Relaxed structures from a DFT study of these cases:
- bulk polar (Pca21) Hf0.5Zr0.5O2; ordered alloy, stress-free
- bulk hcp Ru; stress-free
- a shorted capacitor of polar (Pca21) Hf0.5Zr0.5O2 (111) between Ru(0001) electrodes; 6 cation planes thick, ordered alloy, hcp Ru strained to fit the film, abrupt single-domain model

They can include metastable forms, forms that only their symmetry keeps from distorting, and reference structures, such as a clean host or a free molecule. Many lattices were held, and may come from another functional. Learned potentials proposed many of the starting structures, and made any amorphous part.

A periodic stack of film and electrode (12 Hf, 44 O, 42 Ru and 12 Zr atoms), relaxed in r2SCAN+rVV10 with its third lattice vector free:
110
Lattice="-3.4862 6.227 0 -7.2698 0 0 1.2847 1.818 30.4373" pbc="T T T"
Hf -8.948 3.231 0.141
O -3.529 2.008 0.49
O -9.028 5.404 0.908
O -6.93 2.941 0.956
O -0.635 0.404 1.701
O -4.595 3.77 1.933
O -6.807 6.241 2.065
O -1.86 3.218 2.246
Hf -3.556 2.058 2.719
O -5.47 1.178 2.792
Zr -7.274 2.109 2.857
Zr -8.663 5.29 2.961
Hf -5.162 5.36 3.054
O -6.943 4.126 3.5
O -1.748 1.234 3.801
O -3.212 5.118 3.876
O -4.089 2.542 4.633
O -8.079 5.849 4.965
O -6.824 2.138 5.07
O -5.347 5.343 5.197
O -1.687 3.308 5.699
Hf -7.008 4.159 5.709
Zr -3.494 4.232 5.807
Zr -1.401 1.18 5.889
Hf -5.153 1.267 5.997
O -3.164 6.246 6.447
O -3.207 1.02 6.83
O -5.211 3.357 6.758
O -7.562 4.642 7.611
O -0.82 1.743 7.909
O -3.032 4.254 8.018
O -5.346 1.239 8.136
O -5.17 5.422 8.652
Hf -3.226 6.283 8.654
Zr -6.979 6.351 8.755
Zr -4.884 3.304 8.855
Hf -1.365 3.384 8.954
O -3.168 2.136 9.411
O -8.703 5.488 9.706
O -6.689 3.127 9.789
O -3.777 6.763 10.561
O -4.277 3.87 10.869
O -6.524 6.361 10.954
O -1.569 3.362 11.094
Hf -3.219 2.154 11.598
O -5.166 1.345 11.666
Zr -7.009 2.239 11.724
Zr -8.373 5.42 11.797
Hf -4.852 5.491 11.909
O -6.662 4.245 12.356
O -1.482 1.367 12.665
O -2.875 5.347 12.8
O -3.733 2.686 13.541
O -7.725 5.992 13.782
O -6.626 2.284 13.919
O -5.024 5.388 14.024
Hf -6.731 4.351 14.634
Hf -4.901 1.394 14.737
Zr -3.307 4.312 14.731
Zr -1.029 1.236 14.797
Ru -0.997 2.787 16.933
Ru -3.491 1.819 16.979
Ru -5.499 3.597 16.98
Ru -7.648 5.385 17.03
Ru -9.731 7.062 16.986
Ru -5.03 6.215 17.088
Ru -2.961 4.478 17.209
Ru -0.465 1.213 19.104
Ru -5.122 2.077 19.095
Ru -7.129 3.861 19.088
Ru -6.58 6.536 19.128
Ru -2.492 2.948 19.168
Ru -4.549 4.751 19.175
Ru -1.889 5.657 19.187
Ru -3.58 1.794 21.222
Ru -0.929 2.686 21.211
Ru -5.616 3.556 21.212
Ru -2.977 4.459 21.217
Ru -7.622 5.341 21.222
Ru -5.014 6.256 21.222
Ru -2.403 7.146 21.213
Ru -2.484 2.972 23.345
Ru -4.541 4.75 23.336
Ru -6.581 6.517 23.349
Ru -5.127 2.078 23.358
Ru -7.169 3.865 23.364
Ru -1.913 5.652 23.36
Ru -3.938 7.427 23.375
Ru -3.551 1.803 25.439
Ru -5.609 3.576 25.441
Ru -2.985 4.466 25.431
Ru -0.954 2.676 25.494
Ru -7.658 5.335 25.494
Ru -4.997 6.235 25.464
Ru -2.398 7.134 25.52
Ru -4.502 4.755 27.433
Ru -6.546 6.505 27.443
Ru -5.02 2.183 27.49
Ru -2.486 2.953 27.464
Ru -7.152 3.803 27.508
Ru -1.97 5.631 27.554
Ru -4.024 7.387 27.584
O -6.52 6.257 29.414
O -4.374 2.891 29.603
O 0.196 3.437 29.565
O -2.005 6.001 29.668
O -4.177 7.157 29.968
Zr -3.912 4.999 30.289
Zr -6.054 8.035 30.32
Hf -2.249 8.005 30.273

A periodic stack of film and electrode (12 Hf, 44 O, 42 Ru and 12 Zr atoms), relaxed in r2SCAN+rVV10 with its third lattice vector free:
110
Lattice="-3.4862 6.227 0 -7.2698 0 0 1.7483 1.3332 30.351" pbc="T T T"
Zr -5.072 3.107 -0.003
Hf -8.848 3.202 0.065
O -3.308 2.01 0.56
O -8.865 5.3 0.758
O -6.945 2.94 0.854
O -0.546 0.437 1.677
O -4.473 3.775 1.966
O -6.723 6.248 2.141
O -1.759 3.258 2.283
O -5.375 1.201 2.641
Hf -3.416 2.06 2.783
Zr -7.202 2.107 2.871
Zr -8.554 5.292 2.978
Hf -5.059 5.374 3.086
O -6.823 4.115 3.478
O -1.644 1.234 3.811
O -3.109 5.165 3.874
O -4.015 2.549 4.637
O -7.972 5.866 4.919
O -6.722 2.122 5.039
O -5.249 5.343 5.207
O -1.592 3.314 5.653
Hf -6.914 4.15 5.717
Zr -3.403 4.234 5.833
Zr -1.301 1.182 5.929
Hf -5.064 1.262 6.03
O -3.049 6.243 6.441
O -5.139 3.342 6.747
O -3.12 1.035 6.817
O -7.493 4.662 7.584
O -0.692 1.772 7.874
O -2.94 4.243 7.985
O -5.25 1.233 8.153
O -5.08 5.443 8.565
Hf -3.138 6.274 8.672
Zr -6.897 6.343 8.785
Zr -4.792 3.313 8.866
Hf -1.279 3.388 8.97
O -3.05 2.133 9.382
O -8.634 5.461 9.705
O -6.601 3.168 9.777
O -0.25 0.571 10.531
O -4.15 3.937 10.769
O -6.426 6.331 10.93
O -1.455 3.363 11.105
O -5.081 1.321 11.515
Hf -3.139 2.169 11.58
Zr -6.907 2.225 11.717
Zr -8.263 5.412 11.828
Hf -4.75 5.492 11.951
O -6.487 4.241 12.371
O -1.407 1.357 12.651
O -2.804 5.376 12.744
O -3.835 2.837 13.327
O -7.546 6.069 13.733
O -6.487 2.202 13.855
O -4.92 5.523 14.133
O -1.249 3.563 14.335
Hf -6.627 4.297 14.564
Zr -3.123 4.285 14.693
Zr -0.962 1.329 14.753
Hf -4.786 1.396 14.776
O -2.638 6.371 15.338
O -2.861 1.75 15.415
O -4.943 3.41 15.478
Ru -3.017 1.42 17.447
Ru -9.298 6.67 17.391
Ru -0.482 2.355 17.496
Ru -5.131 3.256 17.502
Ru -2.459 4.093 17.548
Ru -7.195 4.959 17.467
Ru -4.551 5.861 17.52
Ru -4.655 1.69 19.476
Ru -2.019 2.578 19.545
Ru -6.695 3.501 19.544
Ru -4.048 4.371 19.549
Ru -1.437 5.27 19.546
Ru -6.104 6.144 19.518
Ru -3.475 7.05 19.52
Ru -3.115 1.408 21.624
Ru -0.473 2.301 21.64
Ru -5.127 3.178 21.627
Ru -2.506 4.078 21.641
Ru -7.166 4.973 21.638
Ru -4.551 5.863 21.634
Ru -9.198 6.763 21.622
Ru -4.652 1.685 23.773
Ru -2.02 2.595 23.774
Ru -6.7 3.484 23.769
Ru -4.059 4.375 23.759
Ru -1.443 5.272 23.78
Ru -6.105 6.141 23.763
Ru -3.472 7.04 23.785
Ru -3.095 1.407 25.843
Ru -5.146 3.187 25.804
Ru -2.507 4.097 25.84
Ru -0.48 2.299 25.892
Ru -7.177 4.957 25.882
Ru -4.562 5.858 25.853
Ru -1.915 6.746 25.905
Ru -4.106 4.356 27.842
Ru -4.574 1.792 27.944
Ru -2.074 2.596 27.908
Ru -6.121 6.108 27.936
Ru -6.654 3.422 27.975
Ru -1.43 5.248 28.03
Ru -3.537 6.99 27.979
O -3.595 6.574 30.16
Hf -1.65 7.252 30.239
Zr -5.372 7.553 30.285
